Relaxed structures from a DFT study of interstitial H near the interface of Al2SiO5 on GaN(0001)

They can include metastable forms and reference structures, such as a clean host or a free molecule. Learned potentials proposed many of the starting structures, and made any amorphous part.

A periodic cell (Al60Ga150H9N150O152Si30, net moment 1 μB), relaxed in HSE06:
551
Lattice="11.037 11.47 0 -11.92 11.47 0 0.5053 -0.5656 23.5528" pbc="T T T"
N -10.48 10.133 0.043
N -8.335 12.396 0.039
N 3.142 12.398 0.04
N 0.468 1.665 0.06
N 2.694 3.965 0.098
N -3.405 5.553 0.086
N -1.196 7.849 0.075
N -4.243 8.603 0.057
N 7.235 8.604 0.057
N 0.992 10.138 0.053
N -2.1 10.873 0.086
N 9.379 10.871 0.074
N 0.025 13.135 0.069
N 2.254 15.434 0.099
N -3.846 17.023 0.085
N -1.638 19.318 0.075
Ga 3.635 7.537 0.541
Ga -3.463 12.198 0.499
Ga 8.012 12.195 0.481
Ga -6.537 12.965 0.498
Ga 4.941 12.965 0.499
Ga 7.131 15.201 0.549
Ga 3.195 19.006 0.541
Ga -0.793 3.008 0.637
Ga 1.419 5.301 0.636
Ga -1.606 6.008 0.621
Ga -4.786 6.823 0.633
Ga -5.631 9.833 0.566
Ga 5.847 9.834 0.566
Ga -8.661 10.557 0.598
Ga 2.815 10.559 0.599
Ga -4.348 15.203 0.55
Ga -7.413 15.986 0.586
Ga 4.067 15.985 0.587
Ga 0.978 16.769 0.638
Ga -2.048 17.479 0.622
Ga -5.228 18.295 0.632
Ga 0.586 8.333 0.665
Ga -2.544 9.083 0.73
Ga -11.809 11.377 0.707
Ga -0.335 11.382 0.725
Ga -9.68 13.663 0.697
Ga 1.799 13.664 0.699
Ga -1.237 14.474 0.652
Ga 0.145 19.802 0.662
Ga -2.985 20.555 0.73
N -3.88 3.739 2.519
N -7.862 7.562 2.538
N 3.615 7.563 2.538
N -5.631 9.881 2.532
N 5.843 9.879 2.532
N -3.451 12.161 2.482
N 8.008 12.155 2.456
N -6.524 12.916 2.481
N 4.95 12.917 2.481
N -4.323 15.211 2.518
N -0.785 3.002 2.575
N 1.429 5.3 2.587
N -1.655 6.045 2.577
N -4.757 6.81 2.588
N 0.561 8.335 2.597
N -2.533 9.103 2.645
N -8.716 10.617 2.559
N 2.756 10.619 2.561
N -11.807 11.362 2.618
N -0.348 11.38 2.641
N -9.632 13.662 2.621
N 1.848 13.663 2.622
N -1.233 14.451 2.597
N -7.411 15.968 2.557
N 4.068 15.968 2.558
N 0.985 16.765 2.588
N -2.096 17.511 2.578
N -5.198 18.281 2.588
N 0.122 19.799 2.595
N -2.973 20.575 2.646
Ga 0.518 1.698 3.246
Ga -2.564 2.463 3.166
Ga 2.749 3.997 3.197
Ga -0.335 4.775 3.214
Ga -3.434 5.525 3.185
Ga -6.534 6.288 3.175
Ga 4.944 6.289 3.173
Ga 1.885 7.065 3.237
Ga -1.206 7.82 3.236
Ga -4.323 8.594 3.208
Ga 7.155 8.595 3.208
Ga -7.396 9.339 3.179
Ga 4.078 9.34 3.179
Ga -10.468 10.11 3.236
Ga 1.003 10.117 3.24
Ga -2.131 10.9 3.228
Ga 9.353 10.909 3.221
Ga -5.206 11.658 3.17
Ga 6.267 11.657 3.165
Ga -8.277 12.395 3.198
Ga 3.201 12.396 3.199
Ga -3.012 13.939 3.176
Ga -6.088 14.699 3.164
Ga 5.392 14.698 3.164
Ga 2.309 15.467 3.198
Ga -0.778 16.238 3.217
Ga -3.876 16.996 3.185
Ga 1.444 18.531 3.237
Ga -1.647 19.289 3.235
Ga 0.084 13.172 3.254
H 9.756 12.667 4.115
N -3.433 5.53 5.143
N -6.533 6.291 5.134
N 4.946 6.291 5.133
N -7.406 9.351 5.144
N 4.072 9.351 5.144
N -5.199 11.653 5.132
N 6.278 11.653 5.13
N -2.997 13.934 5.133
N -6.086 14.7 5.124
N 5.388 14.702 5.124
N -3.873 16.994 5.143
N 0.552 1.699 5.212
N -2.57 2.478 5.151
N 2.746 3.991 5.156
N -0.335 4.761 5.161
N 1.869 7.064 5.182
N -1.211 7.83 5.182
N -4.322 8.596 5.16
N 7.154 8.591 5.16
N -10.489 10.12 5.185
N 0.989 10.122 5.187
N -2.114 10.892 5.173
N 9.36 10.871 5.193
N -8.284 12.4 5.157
N 3.19 12.401 5.158
N 0.096 13.165 5.198
N 2.3 15.459 5.156
N -0.776 16.228 5.162
N 1.428 18.532 5.182
N -1.651 19.294 5.182
Ga 0.099 -0.094 5.838
Ga 2.325 2.213 5.816
Ga -0.79 2.984 5.795
Ga -3.896 3.751 5.774
Ga 4.512 4.511 5.771
Ga 1.433 5.272 5.794
Ga -1.662 6.038 5.777
Ga -4.772 6.804 5.767
Ga 6.706 6.798 5.767
Ga -7.835 7.569 5.796
Ga 3.644 7.569 5.796
Ga 0.556 8.343 5.827
Ga -2.554 9.101 5.795
Ga 8.92 9.081 5.803
Ga -5.649 9.869 5.788
Ga 5.829 9.867 5.788
Ga -8.721 10.619 5.819
Ga 2.756 10.619 5.819
Ga -0.347 11.381 5.83
Ga -3.438 12.161 5.794
Ga 8.034 12.158 5.803
Ga -6.525 12.925 5.778
Ga 4.95 12.926 5.778
Ga 1.87 13.679 5.811
Ga -1.234 14.447 5.787
Ga -4.323 15.206 5.766
Ga 4.065 15.982 5.771
Ga 0.99 16.741 5.795
Ga -2.102 17.503 5.777
Ga 0.115 19.811 5.827
N -0.784 2.979 7.742
N -3.883 3.737 7.726
N 4.502 4.512 7.724
N 1.435 5.275 7.742
N -1.649 6.039 7.719
N -4.776 6.8 7.718
N 6.702 6.797 7.718
N -7.835 7.565 7.742
N 3.644 7.564 7.742
N -2.55 9.096 7.748
N -5.655 9.871 7.742
N 5.824 9.87 7.742
N -3.425 12.159 7.743
N 8.052 12.159 7.749
N -6.538 12.933 7.726
N 4.939 12.933 7.726
N -1.225 14.447 7.737
N -4.321 15.203 7.72
N 4.059 15.982 7.724
N 0.992 16.745 7.742
N -2.091 17.508 7.72
N 0.088 -0.096 7.799
N 2.308 2.205 7.785
N 0.566 8.359 7.779
N 8.927 9.09 7.755
N -8.732 10.616 7.785
N 2.747 10.616 7.784
N -0.355 11.375 7.794
N 1.863 13.675 7.78
N 0.125 19.829 7.78
Ga -3.429 5.537 8.307
Ga -5.205 11.667 8.344
Ga 6.271 11.666 8.347
Ga -3.871 17.004 8.305
Ga 0.524 1.698 8.392
Ga -2.546 2.477 8.373
Ga 2.752 4.007 8.391
Ga -0.327 4.762 8.357
Ga -6.536 6.282 8.398
Ga 4.943 6.281 8.398
Ga 1.888 7.059 8.385
Ga -1.206 7.825 8.359
Ga -4.327 8.582 8.358
Ga 7.15 8.58 8.361
Ga -7.41 9.328 8.425
Ga 4.068 9.328 8.425
Ga -2.131 10.87 8.421
Ga 9.347 10.867 8.423
Ga -8.278 12.392 8.41
Ga 3.198 12.393 8.407
Ga 0.08 13.168 8.39
Ga -2.986 13.945 8.372
Ga -6.099 14.719 8.361
Ga 5.376 14.719 8.363
Ga 2.309 15.476 8.389
Ga -0.769 16.229 8.354
Ga 1.446 18.528 8.386
Ga -1.646 19.292 8.363
Ga -10.488 10.137 8.472
Ga 0.989 10.139 8.469
N -3.406 5.547 10.232
N -3.848 17.016 10.231
N -2.531 2.493 10.334
N -0.312 4.756 10.306
N 1.893 7.054 10.318
N -1.173 7.812 10.296
N -4.339 8.569 10.298
N 7.139 8.568 10.3
N -5.211 11.698 10.268
N 6.266 11.697 10.27
N -2.972 13.962 10.332
N -6.107 14.736 10.308
N 5.371 14.736 10.309
N -0.754 16.224 10.305
N 1.452 18.524 10.318
N -1.613 19.281 10.299
N 0.503 1.694 10.356
N 2.739 4.006 10.36
N -6.541 6.258 10.356
N 4.938 6.258 10.357
N -7.41 9.298 10.379
N 4.068 9.298 10.378
N -2.171 10.86 10.401
N 9.307 10.859 10.402
N -8.281 12.386 10.38
N 3.197 12.387 10.377
N 0.061 13.164 10.354
N 2.297 15.475 10.358
N -10.502 10.171 10.486
N 0.976 10.172 10.482
Ga -1.649 6.04 10.848
Ga -2.091 17.508 10.848
Ga 2.287 2.205 10.884
Ga -3.882 3.794 10.851
Ga -4.761 6.778 10.884
Ga 6.717 6.776 10.885
Ga 0.579 8.323 10.939
Ga -5.636 9.884 10.896
Ga 5.841 9.884 10.897
Ga -6.517 12.938 10.937
Ga 4.96 12.938 10.937
Ga 1.845 13.675 10.883
Ga -4.323 15.264 10.851
Ga 0.139 19.792 10.941
Ga -0.779 3.007 10.974
Ga 4.497 4.507 11.041
Ga 1.43 5.302 10.956
Ga -2.571 9.019 10.994
Ga 8.908 9.018 10.996
Ga -0.436 11.409 11.042
Ga 11.043 11.409 11.043
Ga -3.483 12.187 10.958
Ga 7.995 12.187 10.958
Ga -1.22 14.477 10.973
Ga 4.055 15.977 11.04
Ga 0.988 16.771 10.955
Ga -7.843 7.52 11.106
Ga 3.635 7.521 11.105
Ga -8.665 10.593 11.111
Ga 2.812 10.593 11.107
H -2.456 8.658 12.48
H -2.9 20.124 12.481
O -5.474 10.342 12.608
O 6.003 10.341 12.609
O 2.233 2.092 12.746
O -3.907 3.831 12.7
O -1.686 5.672 12.692
O -4.631 6.407 12.67
O 0.953 8.186 12.748
O 1.79 13.562 12.744
O -4.348 15.299 12.7
O -2.128 17.141 12.692
O -5.073 17.875 12.671
O -3.577 12.559 12.827
O 7.9 12.559 12.827
O -6.466 13.294 12.797
O 5.012 13.294 12.797
O 0.517 19.655 12.751
O -0.396 0.382 12.896
O -0.373 3.161 12.879
O 4.157 4.161 12.913
O 1.179 5.456 12.856
O 3.557 7.073 12.882
O -8.187 10.455 12.88
O 3.29 10.456 12.877
O -0.837 11.852 12.895
O -0.815 14.631 12.879
O 3.714 15.632 12.913
O 0.738 16.926 12.855
O 3.117 18.542 12.882
Al -4.81 13.735 13.415
Al 6.668 13.736 13.414
Al 0.614 1.781 13.512
Al -0.343 4.835 13.484
Al -3.284 5.431 13.498
Al 0.172 13.251 13.511
Al -0.784 16.304 13.484
Al -3.725 16.9 13.498
Al -8.056 13.712 13.6
Al 3.421 13.713 13.6
Al 2.152 6.649 13.786
Al 1.709 18.122 13.784
Al -2.418 11.661 13.878
Al 9.06 11.661 13.877
O -3.336 10.096 13.999
O 8.143 10.097 13.998
Si -5.021 10.077 14.091
Si 6.458 10.078 14.091
Si 0.552 8.817 14.178
Si 0.112 20.287 14.18
Al -5.119 7.043 14.272
Al 6.361 7.042 14.273
Si 4.279 4.765 14.442
O -10.141 10.196 14.448
O 1.337 10.196 14.445
Si -8.611 10.802 14.377
Si 2.867 10.802 14.374
Si 3.836 16.236 14.441
O -0.983 8.881 14.472
O -1.424 20.353 14.467
O -3.347 7.037 14.607
O -5.525 8.647 14.615
O 5.956 8.647 14.617
O -8.466 12.37 14.647
O 3.011 12.37 14.644
O -3.787 18.507 14.606
O 5.56 5.603 14.831
Al -2.643 8.636 14.839
Al 8.836 8.637 14.837
O 5.117 17.073 14.83
O -2.712 4.486 14.87
O -3.155 15.956 14.871
O 2.954 5.509 15.096
O 1.156 7.535 15.069
O -4.803 13.873 15.087
O 6.675 13.875 15.086
O -7.824 14.723 15.131
O 3.653 14.724 15.131
O 2.511 16.981 15.097
O 0.714 19.004 15.071
O 0.782 1.718 15.184
O -5.435 11.18 15.161
O 6.044 11.182 15.16
O 0.34 13.189 15.184
O -0.282 5.252 15.261
O -0.723 16.721 15.261
O -2.201 12.229 15.456
O 9.277 12.23 15.455
O -7.92 10.287 15.835
O 3.559 10.287 15.83
Si -1.708 4.763 16.025
Si -2.149 16.231 16.025
Al 0.107 6.76 16.429
O -2.863 9.239 16.407
O 8.618 9.241 16.405
Al -0.335 18.228 16.43
Al 1.084 0.84 16.574
Al -6.301 11.094 16.645
Al 5.177 11.096 16.643
Al 0.641 12.31 16.573
Si -5.236 13.907 16.582
Si 6.241 13.909 16.581
Al -8.271 13.869 16.74
Al 3.206 13.871 16.74
O -1.372 3.376 16.848
O -6.6 12.987 16.838
O 4.878 12.989 16.837
O -1.812 14.844 16.849
O -10.694 10.594 16.884
O 0.784 10.594 16.881
O 1.768 3.515 16.961
Al 2.779 5.041 16.962
O -1.775 6.116 16.953
Al -2.423 12.825 17.006
Al 9.054 12.824 17.005
O 1.327 14.985 16.962
Al 2.337 16.512 16.962
O -2.216 17.584 16.954
O -5.319 15.354 17.232
O 6.16 15.356 17.23
O -9.214 12.459 17.302
O 2.264 12.459 17.3
O 1.471 6.187 17.414
O -0.305 8.163 17.385
Al -8.812 10.642 17.385
Al 2.666 10.643 17.38
O 1.029 17.657 17.417
O -0.746 19.633 17.384
O -4.132 13.085 17.537
O 7.345 13.086 17.536
Al 0.232 3.247 17.689
O 4.006 3.881 17.745
O 3.897 6.603 17.695
Al -0.209 14.717 17.69
O 3.565 15.354 17.744
O 3.454 18.078 17.7
O -4.765 6.773 17.751
O 6.716 6.769 17.75
Si -3.325 9.7 17.825
Si 8.153 9.699 17.823
O -4.935 10.135 17.768
O 6.543 10.133 17.765
O -0.169 1.394 17.872
O -0.61 12.864 17.873
Si 0.408 9.431 17.965
Si -0.035 20.9 17.965
Al -3.041 6.733 18.226
O -9.444 9.056 18.188
O 2.036 9.057 18.183
O -7.257 10.8 18.206
O 4.221 10.8 18.201
O -2.541 11.187 18.224
O 8.935 11.188 18.223
Al -3.481 18.201 18.228
Al 2.421 7.325 18.447
Si -6.157 6.893 18.532
Si 5.322 6.889 18.529
Al 1.976 18.794 18.453
Al -6.366 15.546 18.602
Al 5.113 15.549 18.6
O -3.021 8.443 18.808
O 8.458 8.442 18.806
O -0.16 4.102 19.146
O -0.6 15.569 19.149
Al -6.031 10.055 19.215
Al 5.444 10.051 19.21
O -0.22 10.203 19.2
Al -1.161 11.623 19.247
Al 10.316 11.622 19.245
O -0.667 21.67 19.2
O -2.637 5.313 19.27
O -6.506 8.301 19.277
O 4.969 8.298 19.27
O -3.076 16.781 19.273
Al -4.378 13.202 19.399
Al 7.096 13.201 19.397
O -2.315 2.548 19.464
O -2.753 14.015 19.464
O 5.372 5.579 19.557
O -5.724 14.284 19.649
O 5.751 14.286 19.647
O 4.931 17.05 19.558
Si -1.706 4.092 19.657
Si -2.146 15.559 19.661
O 2.073 6.959 20.049
O -4.815 11.55 19.98
O 6.654 11.551 19.976
O 1.629 18.427 20.056
O -0.788 0.905 20.894
O -1.23 12.372 20.9
O -6.125 10.018 21.077
O 5.345 10.015 21.071
O 1.421 2.572 21.321
O -1.34 3.821 21.285
O 2.324 4.73 21.325
O -2.087 7.3 21.317
O 8.028 9.84 21.349
O -10.178 11.095 21.312
O 1.303 11.096 21.318
O -4.255 13.455 21.35
O 7.221 13.454 21.346
O 0.978 14.039 21.327
O -1.782 15.286 21.289
O 1.882 16.196 21.325
O -2.528 18.775 21.317
O -5.128 7.49 21.359
O 6.348 7.492 21.36
O -8.549 9.045 21.366
O 2.919 9.031 21.382
O -3.443 9.839 21.354
O -7.311 14.097 21.424
O 4.167 14.09 21.426
Al -2.04 2.15 21.524
Al -5.818 5.872 21.518
Al 5.659 5.873 21.517
O 0.303 6.039 21.486
Si 2.407 6.361 21.502
O 4.045 6.68 21.513
Al -6.872 8.435 21.538
Al 4.603 8.434 21.543
O 0.226 8.654 21.468
Si -4.722 10.792 21.482
Si 6.747 10.791 21.477
Al -2.48 13.617 21.531
Si -5.68 14.409 21.52
Si 5.797 14.406 21.519
O 6.247 15.949 21.509
O -5.23 15.951 21.509
O -0.145 17.5 21.489
Si 1.969 17.825 21.505
O 3.604 18.149 21.514
O -0.206 20.116 21.463
Al 0.468 4.239 21.591
Al 0.025 15.704 21.598
Al -3.551 8.127 21.713
Al 7.926 8.129 21.712
Al 0.833 0.994 21.758
Al 3.05 3.212 21.806
Si -9.956 9.59 21.823
Si 1.516 9.591 21.833
Al 0.39 12.461 21.766
Al 2.609 14.678 21.808
Si -0.603 7.319 21.874
Si -1.043 18.788 21.872
H -2.939 5.002 22.62
H -1.589 10.227 22.622
H 9.889 10.219 22.61
H -7.884 11.829 22.573
H 3.594 11.837 22.575
H -3.38 16.472 22.62
N 6.729 11.126 23.247
N -4.742 11.127 23.254
N -2.012 1.935 23.422
N 2.314 6.527 23.38
N -2.453 13.404 23.43
N -5.606 14.161 23.424
N 5.874 14.161 23.424
N 1.873 17.993 23.379
N 0.213 4.179 23.521
N -6.006 5.716 23.54
N 5.471 5.717 23.54
N -6.849 8.74 23.502
N 4.628 8.742 23.504
N -0.23 15.643 23.53
